Relaxed crystal structures

CsRbCd2F6 (P4/mmm), relaxed in r2SCAN+rVV10:
{"group": "P4/mmm", "cell": {"a": 4.419, "c": 8.837}, "sites": [["Cs", "1a", 0, 0, 0], ["Rb", "1b", 0, 0, 0.5], ["Cd", "2h", 0.5, 0.5, 0.252], ["F", "1c", 0.5, 0.5, 0], ["F", "1d", 0.5, 0.5, 0.5], ["F", "4i", 0, 0.5, 0.2575]]}

RbBF4 (Cmcm), relaxed in r2SCAN+rVV10:
{"group": "Cmcm", "cell": {"a": 7.621, "b": 6.979, "c": 7.826}, "sites": [["Rb", "4c", 0, 0.6733, 0.25], ["B", "4c", 0, 0.1699, 0.25], ["F", "8f", 0, 0.2872, 0.1045], ["F", "8g", 0.1495, 0.0529, 0.25]]}

RbB2F7 (P2), relaxed in r2SCAN+rVV10:
{"group": "P2", "cell": {"a": 4.757, "b": 4.967, "c": 6.663, "beta": 101.09}, "sites": [["Rb", "1a", 0, 0, 0], ["B", "2e", 0.5146, 0.5094, 0.2871], ["F", "1d", 0.5, 0.6258, 0.5], ["F", "2e", 0.6595, 0.2726, 0.3147], ["F", "2e", 0.65, 0.7094, 0.2024], ["F", "2e", 0.233, 0.4801, 0.1919]]}

RbB2F7 (P21), relaxed in r2SCAN+rVV10:
{"group": "P2_1", "cell": {"a": 4.625, "b": 9.435, "c": 6.568, "beta": 104.56}, "sites": [["Rb", "2a", 0.0353, 0, 0.1342], ["B", "2a", 0.4586, 0.2781, 0.3696], ["B", "2a", 0.4882, 0.6965, 0.2205], ["F", "2a", 0.1901, 0.6874, 0.2165], ["F", "2a", 0.1972, 0.3104, 0.2278], ["F", "2a", 0.3404, 0.197, 0.5496], ["F", "2a", 0.3782, 0.6765, 0.6982], ["F", "2a", 0.385, 0.8901, 0.531], ["F", "2a", 0.4132, 0.0817, 0.8688], ["F", "2a", 0.4458, 0.324, 0.8595]]}
